Relaxed structures from a DFT study of these cases, among others:
- a bilayer of WSSe (Se-W-S from the bottom) on WSSe (S-W-Se from the bottom) in AbA BaB stacking; sites lettered from the bottom, anions in capitals
- a bilayer of WSSe (Se-W-S from the bottom) on WSSe (S-W-Se from the bottom) in AbA CbC stacking; sites lettered from the bottom, anions in capitals
- a bilayer of WSSe (Se-W-S from the bottom) on WSSe (S-W-Se from the bottom) midway between AbA BaB and AbA CbC stacking; sites lettered from the bottom, anions in capitals
- a bilayer of WSSe (Se-W-S from the bottom) on WSSe (S-W-Se from the bottom) in AbA AcA stacking; sites lettered from the bottom, anions in capitals
- a bilayer of WSSe (Se-W-S from the bottom) on WSSe (S-W-Se from the bottom) sliding from AbA BaB to AbA CbC stacking; sites lettered from the bottom, anions in capitals
- a bilayer of WSSe (Se-W-S from the bottom) on WSSe (S-W-Se from the bottom) with its upper layer shifted 1/6 of the cell's long diagonal from AbA AcA stacking; sites lettered from the bottom, anions in capitals
- a bilayer of WSSe (Se-W-S from the bottom) on WSSe (S-W-Se from the bottom) with its upper layer shifted 5/12 of the cell's long diagonal from AbA AcA stacking; sites lettered from the bottom, anions in capitals
- a bilayer of WSSe (Se-W-S from the bottom) on WSSe (S-W-Se from the bottom) with its upper layer shifted 7/12 of the cell's long diagonal from AbA AcA stacking; sites lettered from the bottom, anions in capitals

They can include metastable forms, forms that only their symmetry keeps from distorting, and reference structures, such as a clean host or a free molecule. Many lattices were held, and may come from another functional.

A free-standing sheet (2 S, 2 Se and 2 W atoms), relaxed in r2SCAN+rVV10:
6
Lattice="2.803 -1.6183 0 2.803 1.6183 0 0 0 24" pbc="T T F"
S 0 0 6.838
W 1.869 0 8.37
Se 0 0 10.072
Se 0 0 13.928
W 3.737 0 15.63
S 0 0 17.162

A free-standing sheet (2 S, 2 Se and 2 W atoms), relaxed in r2SCAN+rVV10 with the layers' lateral shift held:
6
Lattice="2.803 -1.6183 0 2.803 1.6183 0 0 0 24" pbc="T T F"
S 0.002 0 6.955
W 1.869 0 8.487
Se 5.604 0 10.188
Se 0.937 0 13.812
W 4.672 0 15.513
S 0.932 0 17.045

A free-standing sheet (2 S, 2 Se and 2 W atoms), relaxed in r2SCAN+rVV10:
6
Lattice="2.803 -1.6183 0 2.803 1.6183 0 0 0 24" pbc="T T F"
S 0 0 7.119
W 1.869 0 8.65
Se 0 0 10.352
Se 1.869 0 13.648
W 0 0 15.35
S 1.869 0 16.881

A free-standing sheet (2 S, 2 Se and 2 W atoms), relaxed in r2SCAN+rVV10 with the layers' lateral shift held:
6
Lattice="2.803 -1.6183 0 2.803 1.6183 0 0 0 24" pbc="T T F"
S 5.605 0 7.085
W 1.869 0 8.617
Se 0.001 0 10.319
Se 2.334 0 13.681
W 0.467 0 15.383
S 2.337 0 16.915

A free-standing sheet (2 S, 2 Se and 2 W atoms), relaxed in r2SCAN+rVV10 with the layers' lateral shift held:
6
Lattice="2.803 -1.6183 0 2.803 1.6183 0 0 0 24" pbc="T T F"
S 5.605 0 7.042
W 1.869 0 8.574
Se 0.001 0 10.276
Se 2.802 0 13.724
W 0.934 0 15.426
S 2.804 0 16.958

A free-standing sheet (2 S, 2 Se and 2 W atoms), relaxed in r2SCAN+rVV10 with the layers' lateral shift held:
6
Lattice="2.803 -1.6183 0 2.803 1.6183 0 0 0 24" pbc="T T F"
S 0 0 7.035
W 1.869 0 8.567
Se 0 0 10.269
Se 3.271 0 13.731
W 1.401 0 15.433
S 3.27 0 16.965

A free-standing sheet (2 S, 2 Se and 2 W atoms), relaxed in r2SCAN+rVV10:
6
Lattice="2.803 -1.6183 0 2.803 1.6183 0 0 0 24" pbc="T T F"
S 0 0 7.046
W 1.869 0 8.578
Se 0 0 10.279
Se 3.737 0 13.721
W 1.869 0 15.422
S 3.737 0 16.954

A free-standing sheet (2 S, 2 Se and 2 W atoms), relaxed in r2SCAN+rVV10 with the layers' lateral shift held:
6
Lattice="2.803 -1.6183 0 2.803 1.6183 0 0 0 24" pbc="T T F"
S 5.604 0 6.935
W 1.868 0 8.467
Se 0.002 0 10.169
Se 4.67 0 13.831
W 2.803 0 15.533
S 4.673 0 17.065

A free-standing sheet (2 S, 2 Se and 2 W atoms), relaxed in rev-vdW-DF2:
6
Lattice="2.8004 -1.6168 0 2.8004 1.6168 0 0 0 24" pbc="T T F"
S 0 0 6.849
W 1.867 0 8.394
Se 0 0 10.116
Se 0 0 13.884
W 3.734 0 15.606
S 0 0 17.151

A free-standing sheet (2 S, 2 Se and 2 W atoms), relaxed in rev-vdW-DF2 with the layers' lateral shift held:
6
Lattice="2.8004 -1.6168 0 2.8004 1.6168 0 0 0 24" pbc="T T F"
S 0.002 0 6.959
W 1.867 0 8.504
Se 5.598 0 10.226
Se 0.936 0 13.774
W 4.667 0 15.496
S 0.931 0 17.041

A free-standing sheet (2 S, 2 Se and 2 W atoms), relaxed in rev-vdW-DF2:
6
Lattice="2.8004 -1.6168 0 2.8004 1.6168 0 0 0 24" pbc="T T F"
S 0 0 7.133
W 1.867 0 8.677
Se 0 0 10.4
Se 1.867 0 13.6
W 0 0 15.323
S 1.867 0 16.867

A free-standing sheet (2 S, 2 Se and 2 W atoms), relaxed in rev-vdW-DF2 with the layers' lateral shift held:
6
Lattice="2.8004 -1.6168 0 2.8004 1.6168 0 0 0 24" pbc="T T F"
S 5.599 0 7.097
W 1.867 0 8.641
Se 0.001 0 10.363
Se 2.332 0 13.637
W 0.467 0 15.359
S 2.335 0 16.903

A free-standing sheet (2 S, 2 Se and 2 W atoms), relaxed in rev-vdW-DF2 with the layers' lateral shift held:
6
Lattice="2.8004 -1.6168 0 2.8004 1.6168 0 0 0 24" pbc="T T F"
S 5.6 0 7.048
W 1.867 0 8.593
Se 0.001 0 10.314
Se 2.8 0 13.686
W 0.933 0 15.407
S 2.801 0 16.952

A free-standing sheet (2 S, 2 Se and 2 W atoms), relaxed in rev-vdW-DF2 with the layers' lateral shift held:
6
Lattice="2.8004 -1.6168 0 2.8004 1.6168 0 0 0 24" pbc="T T F"
S 0 0 7.039
W 1.867 0 8.584
Se 0 0 10.306
Se 3.267 0 13.694
W 1.4 0 15.416
S 3.267 0 16.961

A free-standing sheet (2 S, 2 Se and 2 W atoms), relaxed in rev-vdW-DF2:
6
Lattice="2.8004 -1.6168 0 2.8004 1.6168 0 0 0 24" pbc="T T F"
S 0 0 7.052
W 1.867 0 8.597
Se 0 0 10.318
Se 3.734 0 13.682
W 1.867 0 15.403
S 3.734 0 16.948

A free-standing sheet (2 S, 2 Se and 2 W atoms), relaxed in rev-vdW-DF2 with the layers' lateral shift held:
6
Lattice="2.8004 -1.6168 0 2.8004 1.6168 0 0 0 24" pbc="T T F"
S 5.599 0 6.939
W 1.867 0 8.484
Se 0.002 0 10.206
Se 4.666 0 13.794
W 2.801 0 15.516
S 4.669 0 17.061

A free-standing sheet (2 S, 2 Se and 2 W atoms), relaxed in optB86b-vdW:
6
Lattice="2.7986 -1.6158 0 2.7986 1.6158 0 0 0 24" pbc="T T F"
S 0 0 6.843
W 1.866 0 8.389
Se 0 0 10.111
Se 0 0 13.889
W 3.731 0 15.611
S 0 0 17.157

A free-standing sheet (2 S, 2 Se and 2 W atoms), relaxed in optB86b-vdW with the layers' lateral shift held:
6
Lattice="2.7986 -1.6158 0 2.7986 1.6158 0 0 0 24" pbc="T T F"
S 0.002 0 6.953
W 1.866 0 8.499
Se 5.595 0 10.222
Se 0.935 0 13.778
W 4.664 0 15.501
S 0.931 0 17.047

A free-standing sheet (2 S, 2 Se and 2 W atoms), relaxed in optB86b-vdW:
6
Lattice="2.7986 -1.6158 0 2.7986 1.6158 0 0 0 24" pbc="T T F"
S 0 0 7.126
W 1.866 0 8.671
Se 0 0 10.394
Se 1.866 0 13.606
W 0 0 15.329
S 1.866 0 16.874

A free-standing sheet (2 S, 2 Se and 2 W atoms), relaxed in optB86b-vdW with the layers' lateral shift held:
6
Lattice="2.7986 -1.6158 0 2.7986 1.6158 0 0 0 24" pbc="T T F"
S 5.596 0 7.089
W 1.866 0 8.634
Se 0.001 0 10.357
Se 2.331 0 13.643
W 0.466 0 15.366
S 2.334 0 16.911

A free-standing sheet (2 S, 2 Se and 2 W atoms), relaxed in optB86b-vdW with the layers' lateral shift held:
6
Lattice="2.7986 -1.6158 0 2.7986 1.6158 0 0 0 24" pbc="T T F"
S 5.596 0 7.043
W 1.866 0 8.588
Se 0.001 0 10.311
Se 2.798 0 13.689
W 0.933 0 15.412
S 2.799 0 16.957

A free-standing sheet (2 S, 2 Se and 2 W atoms), relaxed in optB86b-vdW with the layers' lateral shift held:
6
Lattice="2.7986 -1.6158 0 2.7986 1.6158 0 0 0 24" pbc="T T F"
S 0 0 7.033
W 1.866 0 8.578
Se 0 0 10.3
Se 3.265 0 13.7
W 1.399 0 15.422
S 3.265 0 16.967

A free-standing sheet (2 S, 2 Se and 2 W atoms), relaxed in optB86b-vdW:
6
Lattice="2.7986 -1.6158 0 2.7986 1.6158 0 0 0 24" pbc="T T F"
S 0 0 7.044
W 1.866 0 8.59
Se 0 0 10.311
Se 3.731 0 13.689
W 1.866 0 15.41
S 3.731 0 16.956

A free-standing sheet (2 S, 2 Se and 2 W atoms), relaxed in optB86b-vdW with the layers' lateral shift held:
6
Lattice="2.7986 -1.6158 0 2.7986 1.6158 0 0 0 24" pbc="T T F"
S 5.596 0 6.933
W 1.866 0 8.478
Se 0.002 0 10.201
Se 4.663 0 13.799
W 2.799 0 15.522
S 4.666 0 17.067

A free-standing sheet (2 S, 2 Se and 2 W atoms), relaxed in LDA:
6
Lattice="2.7634 -1.5954 0 2.7634 1.5954 0 0 0 24" pbc="T T F"
S 0 0 6.876
W 1.842 0 8.407
Se 0 0 10.112
Se 0 0 13.888
W 3.685 0 15.593
S 0 0 17.124

A free-standing sheet (2 S, 2 Se and 2 W atoms), relaxed in LDA with the layers' lateral shift held:
6
Lattice="2.7634 -1.5954 0 2.7634 1.5954 0 0 0 24" pbc="T T F"
S 0.002 0 7.004
W 1.842 0 8.534
Se 5.525 0 10.241
Se 0.923 0 13.759
W 4.606 0 15.466
S 0.919 0 16.996

A free-standing sheet (2 S, 2 Se and 2 W atoms), relaxed in LDA:
6
Lattice="2.7634 -1.5954 0 2.7634 1.5954 0 0 0 24" pbc="T T F"
S 0 0 7.218
W 1.842 0 8.749
Se 0 0 10.457
Se 1.842 0 13.543
W 0 0 15.251
S 1.842 0 16.782

A free-standing sheet (2 S, 2 Se and 2 W atoms), relaxed in LDA with the layers' lateral shift held:
6
Lattice="2.7634 -1.5954 0 2.7634 1.5954 0 0 0 24" pbc="T T F"
S 5.525 0 7.173
W 1.842 0 8.703
Se 0.002 0 10.41
Se 2.301 0 13.59
W 0.46 0 15.297
S 2.305 0 16.827

A free-standing sheet (2 S, 2 Se and 2 W atoms), relaxed in LDA with the layers' lateral shift held:
6
Lattice="2.7634 -1.5954 0 2.7634 1.5954 0 0 0 24" pbc="T T F"
S 5.526 0 7.108
W 1.842 0 8.639
Se 0.001 0 10.345
Se 2.762 0 13.655
W 0.921 0 15.361
S 2.765 0 16.892

A free-standing sheet (2 S, 2 Se and 2 W atoms), relaxed in LDA with the layers' lateral shift held:
6
Lattice="2.7634 -1.5954 0 2.7634 1.5954 0 0 0 24" pbc="T T F"
S 0 0 7.087
W 1.842 0 8.618
Se 0 0 10.324
Se 3.224 0 13.676
W 1.382 0 15.382
S 3.224 0 16.913

A free-standing sheet (2 S, 2 Se and 2 W atoms), relaxed in LDA:
6
Lattice="2.7634 -1.5954 0 2.7634 1.5954 0 0 0 24" pbc="T T F"
S 0 0 7.097
W 1.842 0 8.628
Se 0 0 10.334
Se 3.685 0 13.666
W 1.842 0 15.372
S 3.685 0 16.903

A free-standing sheet (2 S, 2 Se and 2 W atoms), relaxed in LDA with the layers' lateral shift held:
6
Lattice="2.7634 -1.5954 0 2.7634 1.5954 0 0 0 24" pbc="T T F"
S 5.526 0 6.974
W 1.842 0 8.505
Se 0.001 0 10.211
Se 4.605 0 13.789
W 2.763 0 15.495
S 4.606 0 17.026

A free-standing sheet (2 S, 2 Se and 2 W atoms), relaxed in r2SCAN+rVV10 with the layers' lateral shift held:
6
Lattice="2.803 -1.6183 0 2.803 1.6183 0 0 0 24" pbc="T T F"
S 2.803 1.616 7.003
W 1.869 0 8.535
Se 2.803 -1.616 10.236
Se 2.803 0.402 13.764
W 0.934 0.405 15.465
S 2.804 0.407 16.997
